Relaxed structures: Fm-3m Ni(111) on Fm-3m ScSb(100)

10 cells of Ni(111) on 3 of ScSb(100), with [1-21] along [011]; the film is strained by +1.6% and −2.3% in the plane and +0.4% along its normal. The learned potential PET-MAD placed the film on the substrate, for up to three pairs of terminations. DFT then relaxed up to 6 Å on each side of the interface, with the rest of the substrate held and the rest of the film rigid, and the same atoms of each slab alone.

The interface (Ni60Sb12Sc12), relaxed in r2SCAN+rVV10:
84
Lattice="4.152 0 0 0 12.4558 0 0 0 34.56" pbc="T T F"
Sb 4.152 0.005 6.69
Sb 4.152 4.157 6.69
Sb 4.152 8.309 6.69
Sc 2.073 2.085 6.987
Sc 2.073 6.237 6.987
Sc 2.073 10.389 6.987
Sc 0.001 0.003 9.725
Sc 0.001 4.155 9.725
Sc 0.001 8.307 9.725
Sb 2.076 2.079 9.815
Sb 2.076 6.231 9.815
Sb 2.076 10.383 9.815
Sb 4.151 0.002 12.639
Sb 4.149 4.155 12.639
Sb 0 8.308 12.644
Sc 2.068 2.079 12.712
Sc 2.075 6.233 12.708
Sc 2.081 10.382 12.71
Sc 4.134 0.011 15.524
Sc 4.129 4.157 15.528
Sc 4.142 8.303 15.539
Sb 2.064 6.229 15.639
Sb 1.997 2.078 15.652
Sb 2.129 10.391 15.655
Ni 1.02 0.635 17.839
Ni 1.012 3.133 17.835
Ni 0.982 5.599 17.837
Ni 0.95 10.6 17.839
Ni 3.051 11.831 17.843
Ni 3.125 1.867 17.864
Ni 3.058 4.377 17.865
Ni 3.093 6.878 17.859
Ni 1.014 8.097 17.869
Ni 3.062 9.336 17.85
Ni 0.339 1.877 19.849
Ni 0.33 4.361 19.824
Ni 0.332 6.859 19.846
Ni 0.328 9.342 19.834
Ni 0.328 11.855 19.82
Ni 2.416 0.631 19.864
Ni 2.414 3.122 19.867
Ni 2.405 5.614 19.871
Ni 2.414 8.104 19.874
Ni 2.397 10.595 19.868
Ni 3.822 3.12 21.848
Ni 1.74 4.367 21.846
Ni 3.821 5.614 21.843
Ni 3.82 10.596 21.834
Ni 1.739 11.842 21.846
Ni 3.821 0.63 21.85
Ni 1.744 1.875 21.85
Ni 1.742 6.859 21.854
Ni 3.821 8.105 21.854
Ni 1.741 9.35 21.851
Ni 1.093 0.631 23.85
Ni 3.169 1.876 23.85
Ni 1.093 3.122 23.85
Ni 3.169 4.367 23.85
Ni 1.093 5.613 23.85
Ni 3.169 6.858 23.85
Ni 1.093 8.104 23.85
Ni 3.169 9.35 23.85
Ni 1.093 10.595 23.85
Ni 3.169 11.841 23.85
Ni 2.477 0.631 25.861
Ni 0.401 1.876 25.861
Ni 2.477 3.122 25.861
Ni 0.401 4.367 25.861
Ni 2.477 5.613 25.861
Ni 0.401 6.858 25.861
Ni 2.477 8.104 25.861
Ni 0.401 9.35 25.861
Ni 2.477 10.595 25.861
Ni 0.401 11.841 25.861
Ni 3.861 0.631 27.872
Ni 1.785 1.876 27.872
Ni 3.861 3.122 27.872
Ni 1.785 4.367 27.872
Ni 3.861 5.613 27.872
Ni 1.785 6.858 27.872
Ni 3.861 8.104 27.872
Ni 1.785 9.35 27.872
Ni 3.861 10.595 27.872
Ni 1.785 11.841 27.872

The strained slab of Fm-3m Ni(111) alone (Ni60), relaxed in r2SCAN+rVV10:
60
Lattice="4.152 0 0 0 12.4558 0 0 0 24" pbc="T T F"
Ni 0.99 0.631 7.011
Ni 3.066 1.876 7.011
Ni 0.99 3.122 7.011
Ni 3.066 4.367 7.011
Ni 0.99 5.613 7.011
Ni 3.066 6.859 7.011
Ni 0.99 8.104 7.011
Ni 3.066 9.35 7.011
Ni 0.99 10.595 7.011
Ni 3.066 11.841 7.011
Ni 2.386 0.631 8.995
Ni 0.31 1.876 8.995
Ni 2.386 3.122 8.995
Ni 0.31 4.367 8.995
Ni 2.386 5.613 8.995
Ni 0.31 6.859 8.995
Ni 2.386 8.104 8.995
Ni 0.31 9.35 8.995
Ni 2.386 10.595 8.995
Ni 0.31 11.841 8.995
Ni 3.784 0.631 10.996
Ni 1.708 1.876 10.996
Ni 3.784 3.122 10.996
Ni 1.708 4.367 10.996
Ni 3.784 5.613 10.996
Ni 1.708 6.859 10.996
Ni 3.784 8.104 10.996
Ni 1.708 9.35 10.996
Ni 3.784 10.595 10.996
Ni 1.708 11.841 10.996
Ni 1.025 0.631 13.005
Ni 3.101 1.876 13.005
Ni 1.025 3.122 13.005
Ni 3.101 4.367 13.005
Ni 1.025 5.613 13.005
Ni 3.101 6.859 13.005
Ni 1.025 8.104 13.005
Ni 3.101 9.35 13.005
Ni 1.025 10.595 13.005
Ni 3.101 11.841 13.005
Ni 2.409 0.631 15.016
Ni 0.333 1.876 15.016
Ni 2.409 3.122 15.016
Ni 0.333 4.367 15.016
Ni 2.409 5.613 15.016
Ni 0.333 6.859 15.016
Ni 2.409 8.104 15.016
Ni 0.333 9.35 15.016
Ni 2.409 10.595 15.016
Ni 0.333 11.841 15.016
Ni 3.793 0.631 17.027
Ni 1.717 1.876 17.027
Ni 3.793 3.122 17.027
Ni 1.717 4.367 17.027
Ni 3.793 5.613 17.027
Ni 1.717 6.859 17.027
Ni 3.793 8.104 17.027
Ni 1.717 9.35 17.027
Ni 3.793 10.595 17.027
Ni 1.717 11.841 17.027
